Relaxed point defects in Ba3Se6Sr2In2 (R-3m)

Each is one defect in a periodic cell, named by the atoms that it adds and removes. Nearby atoms may have rearranged, and its site needn't be the most stable one. Unless it was free, the lattice is the bulk crystal's, which may come from another functional.

One interstitial Sr atom (Ba21In14Se42Sr15, charge +1, atomic moments summing to 0.4 μB), relaxed in r2SCAN:
92
Lattice="-9.1085 -7.8882 0 2.2771 -11.8323 0 -4.5542 -2.6294 23.9319" pbc="T T T"
Ba -4.552 -15.773 -0.001
Ba -4.554 -7.887 -0.001
Ba 0.008 -7.89 -0.001
Se -6.818 -14.463 1.963
Se -2.27 -14.456 1.952
Se -4.548 -10.513 1.956
Se 0.008 -10.511 1.96
Se -6.838 -6.569 1.958
Se -2.271 -6.574 1.951
Se 0.005 -2.627 1.951
Ba -6.828 -17.082 3.924
Ba -4.537 -13.137 3.894
Ba 0.007 -13.134 3.888
Ba -6.831 -9.193 3.889
Ba -2.268 -9.197 3.9
Ba -4.555 -5.258 3.881
Ba 0.011 -5.259 3.88
Se -4.521 -15.749 5.875
Se -6.823 -11.815 5.88
Se -2.251 -11.822 5.908
Se -9.106 -7.899 5.891
Se -4.558 -7.886 5.89
Se -0.018 -7.865 5.891
Se -2.269 -3.941 5.86
Sr -2.241 -14.477 7.583
Sr -6.834 -14.413 7.596
Sr -9.12 -10.516 7.563
Sr -4.539 -10.522 7.572
Sr 0.033 -10.507 7.65
Sr -6.822 -6.556 7.624
Sr -2.288 -6.545 7.57
Se -6.79 -16.997 9.07
Se 0.007 -13.224 9.435
Se -9.176 -13.085 9.415
Se -4.463 -13.121 9.412
Se -6.795 -9.287 9.394
Se -2.348 -9.143 9.407
Se -4.494 -5.254 9.429
In -4.195 -15.65 10.906
In -2.417 -11.936 10.865
In -6.916 -11.696 10.945
In -4.423 -7.944 10.901
In -9.49 -15.47 10.964
In -2.199 -3.882 11.004
In -9.054 -8.635 11.069
Sr -6.906 -17.287 11.914
In -6.801 -14.106 12.931
In -9.703 -18.585 12.967
In -2.264 -14.365 12.983
In -4.567 -10.516 12.952
In -6.386 -6.821 12.969
In -2.372 -6.523 13.022
In -9.15 -10.617 13.328
Se -9.429 -20.976 14.507
Se -9.109 -13.323 14.512
Se -4.595 -13.096 14.482
Se -6.623 -9.196 14.514
Se -2.38 -9.213 14.528
Se -4.452 -5.306 14.509
Se -6.777 -17.084 14.791
Sr -9.106 -7.911 16.238
Sr -9.087 -15.847 16.326
Sr -4.547 -15.771 16.314
Sr -11.351 -11.825 16.302
Sr -6.846 -11.838 16.318
Sr -2.371 -11.813 16.392
Sr -4.53 -7.885 16.396
Se -9.126 -18.455 18.038
Se -11.352 -14.453 18.034
Se -2.268 -14.481 18.026
Se -6.818 -14.444 18.043
Se -9.109 -10.512 17.995
Se -6.823 -6.59 18.034
Se -4.597 -10.517 18.083
Ba -11.376 -17.092 20.031
Ba -6.829 -17.102 19.994
Ba -4.553 -13.16 20.036
Ba -9.095 -13.144 20.018
Ba -11.383 -9.219 20.019
Ba -6.851 -9.197 20.035
Ba -4.547 -5.268 20.015
Se -11.377 -19.723 21.967
Se -9.098 -15.777 21.959
Se -4.552 -15.788 21.961
Se -11.381 -11.84 21.968
Se -6.829 -11.832 21.974
Se -9.117 -7.885 21.968
Se -4.549 -7.894 21.967
Ba -11.378 -14.464 23.929
Ba -6.826 -14.462 23.926
Ba -13.661 -10.519 23.928
Ba -6.827 -6.574 23.925

One interstitial In atom (Ba21In15Se42Sr14, charge +3), relaxed in r2SCAN:
92
Lattice="-9.1085 -7.8882 0 2.2771 -11.8323 0 -4.5542 -2.6294 23.9319" pbc="T T T"
Ba -2.269 -11.813 0
Ba -4.553 -7.867 -0.001
Ba 0.009 -7.87 -0.001
Ba -2.271 -3.924 0.004
Se -6.82 -14.442 1.983
Se -2.271 -14.443 1.987
Se -4.545 -10.495 1.996
Se 0.003 -10.494 1.987
Se -6.835 -6.55 1.98
Se -2.277 -6.562 1.987
Se 0.01 -2.611 1.986
Ba -6.829 -17.071 3.92
Ba -4.54 -13.137 3.913
Ba 0.009 -13.121 3.907
Ba -6.832 -9.17 3.91
Ba -2.267 -9.185 3.928
Ba 0.004 -5.254 3.897
Ba -4.566 -5.247 3.907
Se -6.823 -11.819 5.933
Se -2.286 -3.949 5.928
Se -4.567 -15.762 5.997
Se -2.246 -11.82 5.985
Se -4.571 -7.864 5.979
Se 0.018 -7.88 5.999
Se -9.109 -7.846 5.987
Sr -9.124 -10.527 7.548
Sr -2.256 -14.481 7.622
Sr -6.842 -14.4 7.649
Sr -4.55 -10.509 7.595
Sr -2.277 -6.564 7.635
Sr 0.025 -10.496 7.703
Sr -6.839 -6.552 7.692
Se 0.015 -13.172 9.511
Se -9.12 -13.074 9.472
Se -4.486 -13.096 9.474
Se -6.872 -9.249 9.467
Se -2.332 -9.23 9.499
Se -4.52 -5.261 9.497
Se -6.776 -16.909 9.594
In -2.518 -11.829 10.872
In -4.407 -7.955 10.94
In -4.405 -15.739 11.029
In -6.86 -11.875 10.99
In -9.079 -8.866 10.974
In -2.34 -3.996 10.995
In -9.159 -15.478 11.082
In -7.098 -18.119 12.007
In -6.642 -14.378 12.9
In -2.25 -14.434 12.935
In -0.679 -10.755 12.863
In -4.651 -10.561 12.925
In -6.399 -6.676 12.85
In -2.33 -6.506 12.956
In -9.11 -10.665 13.187
Se -6.756 -16.925 14.406
Se -9.133 -13.036 14.443
Se -11.358 -9.178 14.399
Se -6.851 -9.197 14.39
Se -2.318 -9.239 14.432
Se -4.514 -5.257 14.44
Se -4.545 -13.085 14.451
Sr -9.112 -15.761 16.248
Sr -9.092 -7.825 16.25
Sr -4.509 -15.733 16.275
Sr -11.386 -11.799 16.324
Sr -6.81 -11.808 16.309
Sr -2.281 -11.825 16.332
Sr -4.564 -7.886 16.31
Se -9.091 -18.372 17.935
Se -11.379 -14.452 17.94
Se -6.828 -14.455 17.931
Se -9.097 -10.465 17.946
Se -6.824 -6.542 17.944
Se -2.264 -14.44 17.979
Se -4.548 -10.496 17.98
Ba -11.369 -17.069 20.012
Ba -6.826 -17.065 20.002
Ba -9.099 -13.126 19.994
Ba -4.553 -13.133 20.016
Ba -11.37 -9.172 20.012
Ba -6.827 -9.174 20.012
Ba -4.545 -5.24 20.013
Se -11.381 -19.701 21.938
Se -4.548 -15.761 21.941
Se -9.098 -15.749 21.939
Se -11.375 -11.811 21.934
Se -6.829 -11.811 21.939
Se -9.098 -7.863 21.944
Se -4.544 -7.867 21.944
Ba -11.381 -22.329 23.927
Ba -9.102 -18.384 23.927
Ba -11.375 -14.438 23.929

One interstitial In atom (Ba21In15Se42Sr14, charge +1), relaxed in r2SCAN:
92
Lattice="-9.1085 -7.8882 0 2.2771 -11.8323 0 -4.5542 -2.6294 23.9319" pbc="T T T"
Ba -4.553 -15.776 -0.002
Ba -4.556 -7.889 -0.001
Ba 0.001 -7.89 0.002
Ba 0.001 -0.002 -0.001
Se -6.831 -14.468 1.964
Se -2.275 -14.466 1.956
Se -4.552 -10.52 1.956
Se 0.003 -10.519 1.966
Se -6.838 -6.57 1.964
Se -2.278 -6.574 1.956
Se -0.002 -2.633 1.957
Ba -6.834 -17.092 3.929
Ba -4.551 -13.15 3.896
Ba -0.004 -13.153 3.898
Ba -6.832 -9.205 3.895
Ba -2.278 -9.206 3.9
Ba -4.554 -5.264 3.897
Ba -0.003 -5.262 3.897
Se -4.527 -15.765 5.884
Se -6.831 -11.828 5.896
Se -2.283 -11.843 5.905
Se -9.111 -7.923 5.883
Se -4.551 -7.898 5.907
Se -0.029 -7.874 5.89
Se -2.284 -3.952 5.899
Sr -2.276 -14.478 7.612
Sr -6.834 -14.448 7.607
Sr -9.123 -10.528 7.597
Sr -4.557 -10.527 7.604
Sr -0.001 -10.526 7.612
Sr -6.827 -6.584 7.614
Sr -2.28 -6.575 7.611
Se -6.822 -17.073 9.06
Se -0.024 -13.189 9.424
Se -9.131 -13.107 9.428
Se -4.524 -13.11 9.441
Se -6.835 -9.279 9.428
Se -2.328 -9.224 9.446
Se -4.513 -5.279 9.44
In -9.351 -15.601 10.94
In -4.497 -7.963 10.949
In -4.306 -15.664 10.96
In -2.361 -11.888 10.953
In -6.862 -11.775 10.962
In -9.132 -8.26 10.97
In -2.299 -3.947 10.963
In -6.854 -17.169 11.966
In -9.433 -18.562 12.944
In -2.232 -14.417 12.959
In -6.784 -14.205 12.981
In -9.079 -10.629 12.975
In -4.553 -10.523 12.963
In -6.545 -6.742 12.979
In -2.318 -6.505 12.976
Se -9.111 -13.084 14.502
Se -4.527 -13.118 14.508
Se -11.419 -9.245 14.475
Se -6.808 -9.25 14.492
Se -2.321 -9.199 14.487
Se -4.501 -5.249 14.484
Se -6.814 -17.053 14.867
Sr -9.114 -15.768 16.317
Sr -4.534 -15.761 16.332
Sr -11.381 -11.824 16.323
Sr -6.814 -11.827 16.327
Sr -2.277 -11.825 16.318
Sr -9.105 -7.882 16.298
Sr -4.552 -7.893 16.318
Se -9.131 -18.418 18.037
Se -11.39 -14.455 18.02
Se -2.261 -14.453 18.03
Se -6.828 -14.425 18.048
Se -9.105 -10.513 18.018
Se -4.546 -10.513 18.028
Se -6.8 -6.59 18.036
Ba -11.383 -17.09 20.028
Ba -6.828 -17.09 19.996
Ba -9.107 -13.142 20.026
Ba -4.549 -13.144 20.03
Ba -11.382 -9.2 20.029
Ba -6.829 -9.203 20.024
Ba -4.551 -5.259 20.029
Se -11.385 -19.718 21.973
Se -9.103 -15.779 21.962
Se -4.557 -15.779 21.963
Se -11.386 -11.831 21.971
Se -6.828 -11.83 21.971
Se -9.104 -7.882 21.963
Se -4.552 -7.892 21.971
Ba -11.383 -14.461 23.929
Ba -6.831 -14.464 23.929
Ba -6.829 -6.574 23.928

One interstitial In atom (Ba21In15Se42Sr14, charge +2, atomic moments summing to 0.6 μB), relaxed in r2SCAN:
92
Lattice="-9.1085 -7.8882 0 2.2771 -11.8323 0 -4.5542 -2.6294 23.9319" pbc="T T T"
Ba -6.831 -19.7 -0.001
Ba -6.822 -11.816 -0.002
Ba -4.553 -7.866 -0.001
Ba 0.01 -7.872 0.002
Ba -2.271 -3.926 0
Se -6.823 -14.444 1.977
Se -2.269 -14.446 1.974
Se -4.549 -10.497 1.976
Se 0.001 -10.501 1.981
Se -6.834 -6.552 1.97
Se -2.277 -6.564 1.974
Se 0.007 -2.612 1.974
Ba -6.829 -17.073 3.915
Ba -4.54 -13.133 3.902
Ba 0.004 -13.132 3.909
Ba -6.831 -9.172 3.9
Ba -2.275 -9.192 3.919
Ba -4.559 -5.251 3.904
Ba -0.001 -5.25 3.893
Se -4.546 -15.759 5.935
Se -6.827 -11.804 5.898
Se -9.11 -7.87 5.949
Se -4.564 -7.876 5.946
Se -0.006 -7.877 5.947
Se -2.28 -3.951 5.918
Se -2.256 -11.826 5.958
Sr -2.263 -14.486 7.624
Sr -6.839 -14.394 7.596
Sr -9.12 -10.527 7.575
Sr -4.556 -10.514 7.599
Sr -2.286 -6.573 7.633
Sr 0.024 -10.501 7.682
Sr -6.835 -6.558 7.663
Se -6.782 -16.914 9.32
Se -9.122 -13.103 9.449
Se -4.518 -13.115 9.443
Se 0.002 -13.2 9.471
Se -6.853 -9.269 9.454
Se -2.331 -9.239 9.48
Se -4.53 -5.279 9.482
In -2.501 -11.867 10.91
In -4.448 -7.992 10.926
In -4.46 -15.724 10.978
In -9.152 -15.541 11.015
In -6.872 -11.878 11.002
In -9.1 -8.663 10.995
In -2.335 -3.977 10.981
In -6.971 -17.798 12.01
In -9.671 -18.642 12.865
In -2.276 -14.444 12.93
In -4.618 -10.547 12.947
In -6.399 -6.708 12.878
In -6.703 -14.417 12.978
In -2.303 -6.534 12.95
In -9.116 -10.72 13.074
Se -11.387 -9.216 14.421
Se -6.831 -9.212 14.418
Se -9.124 -13.081 14.484
Se -4.542 -13.104 14.48
Se -2.321 -9.233 14.454
Se -4.51 -5.254 14.455
Se -6.781 -16.893 14.669
Sr -9.096 -7.825 16.243
Sr -9.125 -15.752 16.298
Sr -4.504 -15.724 16.323
Sr -11.383 -11.801 16.319
Sr -6.812 -11.807 16.31
Sr -2.275 -11.828 16.317
Sr -4.56 -7.888 16.306
Se -9.104 -18.388 17.979
Se -11.393 -14.442 17.984
Se -6.828 -14.425 18.001
Se -2.25 -14.433 18.015
Se -9.099 -10.468 17.97
Se -4.543 -10.499 17.999
Se -6.815 -6.556 17.985
Ba -11.375 -17.07 20.021
Ba -6.823 -17.065 20.007
Ba -9.103 -13.117 20.01
Ba -4.549 -13.127 20.028
Ba -11.367 -9.176 20.021
Ba -6.825 -9.179 20.015
Ba -4.548 -5.24 20.025
Se -9.101 -15.75 21.946
Se -11.375 -19.7 21.953
Se -4.548 -15.76 21.952
Se -11.379 -11.811 21.954
Se -6.829 -11.809 21.955
Se -9.098 -7.864 21.953
Se -4.545 -7.87 21.955
Ba -9.103 -18.381 23.929
Ba -6.825 -14.444 23.929

Se in place of one Ba atom (Ba20In14Se43Sr14, charge -2), loosely relaxed in r2SCAN:
91
Lattice="-9.1085 -7.8882 0 2.2771 -11.8323 0 -4.5542 -2.6294 23.9319" pbc="T T T"
Ba -6.808 -11.832 0.025
Ba -4.493 -15.797 0.093
Ba -4.527 -7.872 0.055
Ba -2.277 -3.974 0.051
Se -2.204 -14.327 1.781
Se -6.898 -6.659 1.804
Se -0.023 -10.554 1.939
Se -2.175 -6.641 1.867
Se -6.859 -14.446 1.957
Se -4.553 -10.558 1.986
Se 0.041 -2.628 1.972
Ba -6.919 -17.113 3.903
Ba -4.46 -13.37 3.919
Ba -0.045 -13.267 3.914
Ba -2.33 -9.152 3.923
Ba -0.103 -5.238 3.936
Ba -6.745 -9.069 3.953
Se -3.888 -16.773 4.4
Se -6.82 -11.855 5.906
Se -2.232 -11.864 5.931
Se -9.13 -7.891 5.937
Se -0.028 -7.877 5.962
Se -4.479 -8.081 6.065
Se -2.17 -3.895 6.051
Se -4.594 -15.536 6.37
Sr -6.729 -6.564 7.494
Sr -2.335 -6.55 7.623
Sr -2.098 -14.436 7.734
Sr -4.532 -10.614 7.678
Sr -9.056 -10.495 7.682
Sr 0.013 -10.521 7.667
Sr -7.002 -14.375 7.762
Se -6.823 -17.107 9.459
Se -4.558 -13.201 9.496
Se -9.163 -13.122 9.541
Se 0.073 -13.094 9.531
Se -6.789 -9.18 9.483
Se -2.234 -9.232 9.495
Se -4.538 -5.273 9.487
In -9.109 -15.833 11.008
In -4.567 -15.79 10.967
In -6.8 -11.803 11.014
In -2.243 -11.789 11.021
In -4.543 -7.887 10.982
In -9.043 -7.847 10.989
In -2.274 -3.955 11.033
In -9.049 -18.441 12.916
In -6.823 -14.468 12.89
In -2.295 -14.463 12.888
In -9.09 -10.501 12.894
In -4.53 -10.507 12.915
In -6.781 -6.564 12.905
In -2.25 -6.591 12.906
Se -6.814 -17.098 14.474
Se -9.088 -13.152 14.471
Se -4.54 -13.143 14.478
Se -11.36 -9.194 14.477
Se -6.805 -9.203 14.476
Se -2.26 -9.205 14.478
Se -4.538 -5.258 14.479
Sr -9.087 -15.782 16.22
Sr -4.534 -15.778 16.22
Sr -11.36 -11.836 16.214
Sr -6.813 -11.835 16.218
Sr -2.254 -11.834 16.221
Sr -9.08 -7.893 16.224
Sr -4.532 -7.889 16.221
Se -9.083 -18.417 17.971
Se -11.361 -14.467 17.967
Se -6.81 -14.469 17.973
Se -2.248 -14.466 17.967
Se -9.084 -10.523 17.972
Se -4.533 -10.519 17.971
Se -6.81 -6.568 17.972
Ba -11.354 -17.101 19.984
Ba -6.825 -17.104 19.992
Ba -9.092 -13.154 19.981
Ba -4.523 -13.151 19.971
Ba -11.35 -9.217 19.992
Ba -6.809 -9.188 19.977
Ba -4.526 -5.263 19.98
Se -11.339 -19.737 21.899
Se -9.107 -15.786 21.918
Se -4.545 -15.795 21.882
Se -11.357 -11.853 21.919
Se -6.811 -11.81 21.873
Se -9.083 -7.898 21.922
Se -4.522 -7.883 21.914
Ba -6.834 -14.42 23.889
Ba -4.506 -10.542 23.905
Ba -4.577 -2.662 23.91

Se in place of one Ba atom (Ba20In14Se43Sr14, charge -4), relaxed in r2SCAN:
91
Lattice="-9.1085 -7.8882 0 2.2771 -11.8323 0 -4.5542 -2.6294 23.9319" pbc="T T T"
Ba -6.802 -11.864 0.043
Ba 0.06 -7.927 0.003
Ba -2.284 -3.991 0.035
Ba -0.066 -0.064 0.021
Ba -4.515 -15.821 0.051
Ba -4.551 -7.852 0.073
Se -2.257 -14.218 1.367
Se -6.936 -6.69 1.828
Se -2.166 -6.669 1.821
Se 0.034 -2.688 1.949
Se -6.824 -14.496 1.953
Se -4.561 -10.531 1.952
Se 0.002 -10.529 1.991
Ba -0.167 -13.461 3.93
Ba -2.336 -9.145 3.934
Ba -6.695 -17.136 3.969
Ba -4.386 -13.443 3.951
Ba -6.781 -9.173 3.956
Ba -0.099 -5.285 3.97
Se -4.569 -3.834 4.398
Se -6.771 -11.848 5.944
Se -0.059 -7.937 5.944
Se -2.245 -11.782 5.966
Se -9.098 -7.942 5.962
Se -4.577 -8.022 6.053
Se -5.074 -15.808 6.345
Se -1.765 -3.988 6.316
Sr -2.279 -14.757 7.222
Sr 0.013 -10.555 7.634
Sr -6.82 -6.589 7.647
Sr -2.328 -6.594 7.626
Sr -4.514 -10.592 7.675
Sr -7.058 -14.366 7.786
Sr -8.918 -10.443 7.817
Se -4.586 -13.16 9.547
Se 0.01 -13.124 9.519
Se -2.232 -9.236 9.528
Se -4.558 -5.279 9.491
Se -6.938 -17.157 9.598
Se -6.7 -9.203 9.593
Se -9.169 -13.157 9.694
In -4.561 -15.759 10.975
In -2.27 -11.872 10.968
In -6.739 -11.844 11.046
In -4.525 -7.899 10.996
In -2.33 -3.907 10.969
In -9.141 -15.837 11.061
In -9.257 -7.84 11.05
In -9.174 -18.411 12.946
In -6.875 -14.473 12.896
In -2.277 -14.465 12.898
In -9.072 -10.543 12.855
In -4.51 -10.52 12.907
In -6.851 -6.616 12.856
In -2.282 -6.518 12.878
Se -6.852 -17.107 14.499
Se -9.091 -13.157 14.505
Se -4.552 -13.134 14.508
Se -11.416 -9.2 14.499
Se -6.826 -9.198 14.495
Se -2.277 -9.218 14.518
Se -4.554 -5.245 14.494
Sr -9.106 -15.786 16.222
Sr -4.56 -15.777 16.202
Sr -11.381 -11.831 16.205
Sr -6.826 -11.825 16.213
Sr -2.277 -11.84 16.228
Sr -9.115 -7.894 16.206
Sr -4.555 -7.874 16.201
Se -9.102 -18.42 17.983
Se -11.382 -14.465 17.959
Se -6.835 -14.467 17.967
Se -2.269 -14.473 17.963
Se -9.106 -10.513 17.958
Se -4.549 -10.501 17.959
Se -6.835 -6.559 17.96
Ba -11.375 -17.102 19.981
Ba -6.84 -17.09 20.008
Ba -9.111 -13.133 19.974
Ba -4.551 -13.144 19.951
Ba -11.373 -9.238 19.986
Ba -6.821 -9.171 19.957
Ba -4.54 -5.263 19.982
Se -4.539 -15.773 21.824
Se -6.822 -11.754 21.804
Se -11.368 -19.758 21.864
Se -9.143 -15.761 21.862
Se -11.377 -11.859 21.918
Se -9.106 -7.919 21.868
Se -4.523 -7.894 21.886
Ba -6.825 -14.269 23.842

Se in place of one Ba atom (Ba20In14Se43Sr14, charge -3, atomic moments summing to 0.6 μB), relaxed in r2SCAN:
91
Lattice="-9.1085 -7.8882 0 2.2771 -11.8323 0 -4.5542 -2.6294 23.9319" pbc="T T T"
Ba -6.815 -11.858 0.037
Ba 0.061 -7.933 0.01
Ba -2.27 -4.002 0.031
Ba -0.064 -0.063 0.019
Ba -4.511 -15.828 0.084
Ba -4.554 -7.852 0.071
Se -2.223 -14.238 1.533
Se -6.932 -6.698 1.831
Se -2.17 -6.66 1.832
Se -6.829 -14.48 1.963
Se -4.562 -10.525 1.959
Se 0.006 -10.533 2.01
Se 0.021 -2.681 1.971
Ba -0.132 -13.381 3.949
Ba -2.325 -9.124 3.941
Ba -6.668 -17.122 3.959
Se -2.453 -15.64 4.031
Ba -4.494 -13.293 3.956
Ba -6.784 -9.151 3.964
Ba -0.102 -5.289 3.963
Se -0.015 -7.926 5.94
Se -6.815 -11.848 5.956
Se -2.263 -11.786 5.955
Se -4.567 -7.993 6.049
Se -9.11 -7.93 5.954
Se -1.934 -3.967 6.216
Se -4.907 -15.799 6.287
Sr -2.28 -14.656 7.298
Sr 0.008 -10.545 7.645
Sr -2.307 -6.596 7.642
Sr -4.535 -10.563 7.686
Sr -6.818 -6.603 7.668
Sr -6.977 -14.413 7.776
Sr -8.992 -10.484 7.779
Se -4.547 -13.172 9.514
Se -0.017 -13.142 9.491
Se -2.24 -9.236 9.519
Se -4.549 -5.257 9.476
Se -6.909 -17.151 9.564
Se -9.148 -13.162 9.622
Se -6.753 -9.213 9.571
In -9.128 -15.83 11.042
In -4.538 -15.761 10.976
In -6.759 -11.857 11.031
In -2.266 -11.875 10.977
In -9.215 -7.861 11.03
In -4.537 -7.896 10.997
In -2.319 -3.918 10.972
In -9.157 -18.422 12.935
In -6.854 -14.49 12.899
In -2.274 -14.471 12.907
In -9.079 -10.546 12.869
In -4.515 -10.526 12.907
In -6.843 -6.602 12.872
In -2.267 -6.538 12.888
Se -6.841 -17.105 14.496
Se -9.096 -13.159 14.497
Se -4.547 -13.144 14.498
Se -11.406 -9.209 14.495
Se -6.824 -9.204 14.488
Se -2.273 -9.219 14.507
Se -4.556 -5.253 14.492
Sr -9.105 -15.787 16.227
Sr -4.556 -15.781 16.217
Sr -11.38 -11.841 16.216
Sr -6.823 -11.833 16.219
Sr -2.276 -11.843 16.234
Sr -9.108 -7.902 16.212
Sr -4.553 -7.887 16.214
Se -9.099 -18.424 17.985
Se -11.382 -14.473 17.973
Se -6.832 -14.472 17.978
Se -2.265 -14.478 17.975
Se -9.103 -10.524 17.974
Se -4.548 -10.513 17.976
Se -6.835 -6.571 17.972
Ba -11.372 -17.109 19.99
Ba -6.842 -17.102 20.005
Ba -9.11 -13.153 19.983
Ba -4.544 -13.154 19.963
Ba -11.374 -9.235 19.995
Ba -6.818 -9.184 19.97
Ba -4.545 -5.272 19.986
Se -6.822 -11.776 21.845
Se -11.359 -19.757 21.892
Se -9.126 -15.781 21.908
Se -4.557 -15.79 21.858
Se -11.378 -11.864 21.926
Se -9.104 -7.913 21.897
Se -4.524 -7.901 21.905
Ba -6.823 -14.307 23.864

Se in place of one Sr atom (Ba21In14Se43Sr13, charge +2), relaxed in r2SCAN:
91
Lattice="-9.1085 -7.8882 0 2.2771 -11.8323 0 -4.5542 -2.6294 23.9319" pbc="T T T"
Se -6.835 -14.461 1.97
Se -2.276 -14.465 1.971
Se -4.552 -10.517 1.97
Se -0.001 -10.519 1.97
Se -6.835 -6.569 1.973
Se -2.28 -6.575 1.97
Se 0 -2.63 1.971
Ba -6.837 -17.089 3.931
Ba -0.001 -13.152 3.929
Ba -4.554 -13.146 3.928
Ba -6.83 -9.206 3.928
Ba -2.275 -9.205 3.933
Ba -4.554 -5.261 3.933
Ba -0.005 -5.256 3.933
Se -4.559 -15.782 5.957
Se -6.833 -11.83 5.959
Se -2.269 -11.838 5.962
Se -9.11 -7.892 5.965
Se -4.546 -7.896 5.965
Se -0.001 -7.88 5.972
Se -2.289 -3.95 5.973
Sr -2.296 -14.471 7.677
Sr -6.827 -14.45 7.676
Sr -9.124 -10.522 7.666
Sr -4.541 -10.532 7.673
Sr 0.009 -10.505 7.667
Sr -6.823 -6.59 7.661
Sr -2.28 -6.577 7.697
Se -6.755 -17.066 9.518
Se -9.088 -13.115 9.517
Se -4.561 -13.147 9.53
Se -0.058 -13.109 9.514
Se -6.832 -9.283 9.506
Se -2.249 -9.243 9.524
Se -4.607 -5.279 9.515
In -9.109 -15.784 11.03
In -4.573 -15.846 10.97
In -6.864 -11.789 10.965
In -2.196 -11.838 10.954
In -4.582 -7.891 11.039
In -2.262 -3.933 11.047
In -9.079 -7.885 11.057
In -9.141 -18.406 12.911
In -2.513 -14.592 12.894
In -6.839 -14.212 12.906
In -4.294 -10.669 12.869
In -9.092 -10.53 12.928
In -2.279 -6.586 12.888
In -6.824 -6.539 12.94
Se -4.556 -13.151 14.449
Se -9.09 -13.103 14.429
Se -2.261 -9.235 14.431
Se -4.593 -5.259 14.438
Se -6.846 -17.547 14.723
Se -10.992 -8.961 14.724
Se -7.253 -8.95 14.73
Se -9.13 -7.884 16.121
Sr -9.109 -15.778 16.234
Sr -11.381 -11.822 16.234
Sr -4.569 -7.884 16.238
Sr -4.564 -15.798 16.267
Sr -6.847 -11.81 16.264
Sr -2.262 -11.828 16.267
Se -9.059 -18.426 17.891
Se -11.387 -14.458 17.926
Se -2.283 -14.472 17.938
Se -6.843 -14.45 17.939
Se -9.119 -10.47 17.905
Se -4.544 -10.512 17.942
Se -6.87 -6.6 17.907
Ba -11.374 -17.091 19.974
Ba -6.829 -17.11 19.956
Ba -9.113 -13.136 19.975
Ba -4.557 -13.149 19.981
Ba -11.37 -9.192 19.957
Ba -6.855 -9.191 19.954
Ba -4.564 -5.262 19.973
Se -11.382 -19.718 21.916
Se -9.105 -15.769 21.905
Se -4.556 -15.781 21.917
Se -11.397 -11.832 21.907
Se -6.837 -11.826 21.917
Se -9.109 -7.886 21.931
Se -4.55 -7.898 21.906
Ba -9.107 -18.4 23.911
Ba -11.386 -14.458 23.912
Ba -6.832 -14.464 23.912
Ba -9.116 -10.517 23.911
Ba -4.557 -10.519 23.914
Ba -6.829 -6.574 23.912
Ba -4.555 -2.632 23.914

Se in place of one Sr atom (Ba21In14Se43Sr13, charge -2), relaxed in r2SCAN:
91
Lattice="-9.1085 -7.8882 0 2.2771 -11.8323 0 -4.5542 -2.6294 23.9319" pbc="T T T"
Ba -4.57 -15.797 0.011
Ba -6.865 -11.807 0.006
Ba -2.279 -11.805 -0.002
Ba -2.284 -3.927 0.007
Se -6.844 -14.455 1.98
Se -2.283 -14.448 1.982
Se -4.561 -10.512 1.979
Se 0.004 -10.507 1.972
Se -6.819 -6.573 2.002
Se -2.268 -6.563 1.98
Se -0.008 -2.61 1.99
Ba -4.561 -13.142 3.95
Ba -2.278 -9.198 3.946
Ba -6.835 -17.089 3.953
Ba -0.001 -13.134 3.954
Ba -6.831 -9.2 3.959
Ba -4.548 -5.253 3.952
Ba -0.001 -5.254 3.955
Se -4.549 -15.773 5.912
Se -6.828 -11.836 5.917
Se -2.289 -11.833 5.913
Se -9.108 -7.886 5.915
Se -4.556 -7.882 5.919
Se -0.003 -7.896 5.915
Se -2.276 -3.941 5.914
Sr -6.831 -14.48 7.713
Sr -2.268 -14.457 7.72
Sr -9.091 -10.528 7.716
Sr -4.567 -10.519 7.721
Sr -0.02 -10.541 7.718
Sr -6.834 -6.556 7.718
Sr -2.271 -6.579 7.711
Se -6.871 -17.127 9.405
Se -9.101 -13.179 9.407
Se -4.56 -13.16 9.412
Se 0.038 -13.182 9.411
Se -6.832 -9.164 9.405
Se -2.301 -9.205 9.406
Se -4.525 -5.256 9.408
In -9.084 -15.805 11.01
In -9.101 -7.896 10.984
In -4.565 -7.908 11.006
In -2.29 -3.937 11.009
In -4.509 -15.745 11.052
In -6.84 -11.937 11.055
In -2.352 -11.806 11.071
In -6.843 -14.532 12.886
In -2.216 -14.476 12.917
In -4.65 -10.498 12.903
In -2.261 -6.607 12.904
In -9.047 -18.475 12.957
In -9.109 -10.478 12.968
In -6.868 -6.628 12.951
Se -6.825 -16.922 14.292
Se -9.124 -13.204 14.444
Se -4.612 -13.201 14.435
Se -11.54 -9.307 14.376
Se -6.702 -9.291 14.38
Se -2.249 -9.213 14.429
Se -4.557 -5.284 14.443
Sr -2.347 -11.891 16.136
Sr -9.04 -15.855 16.234
Sr -4.605 -15.853 16.221
Sr -11.369 -11.853 16.217
Sr -6.881 -11.845 16.208
Sr -4.519 -7.93 16.176
Se -6.924 -18.818 17.66
Se -9.46 -18.356 18.023
Se -11.374 -14.499 17.991
Se -6.797 -14.47 18.015
Se -2.274 -14.458 17.979
Se -9.127 -10.815 18.034
Se -4.604 -10.529 17.976
Se -6.539 -6.516 18.039
Ba -11.243 -9.127 19.789
Ba -6.995 -9.138 19.794
Ba -4.525 -13.122 19.939
Ba -11.508 -17.056 20.019
Ba -9.104 -13.228 19.993
Ba -4.472 -5.191 19.998
Ba -6.83 -17.019 20.068
Se -6.821 -11.813 21.941
Se -11.361 -19.726 21.951
Se -9.166 -15.798 22.047
Se -4.509 -15.734 22.008
Se -11.345 -11.786 21.98
Se -9.108 -7.868 22.026
Se -4.627 -7.858 21.98
Ba -11.35 -22.317 23.923
Ba -9.087 -10.506 23.917
Ba -4.56 -10.511 23.895
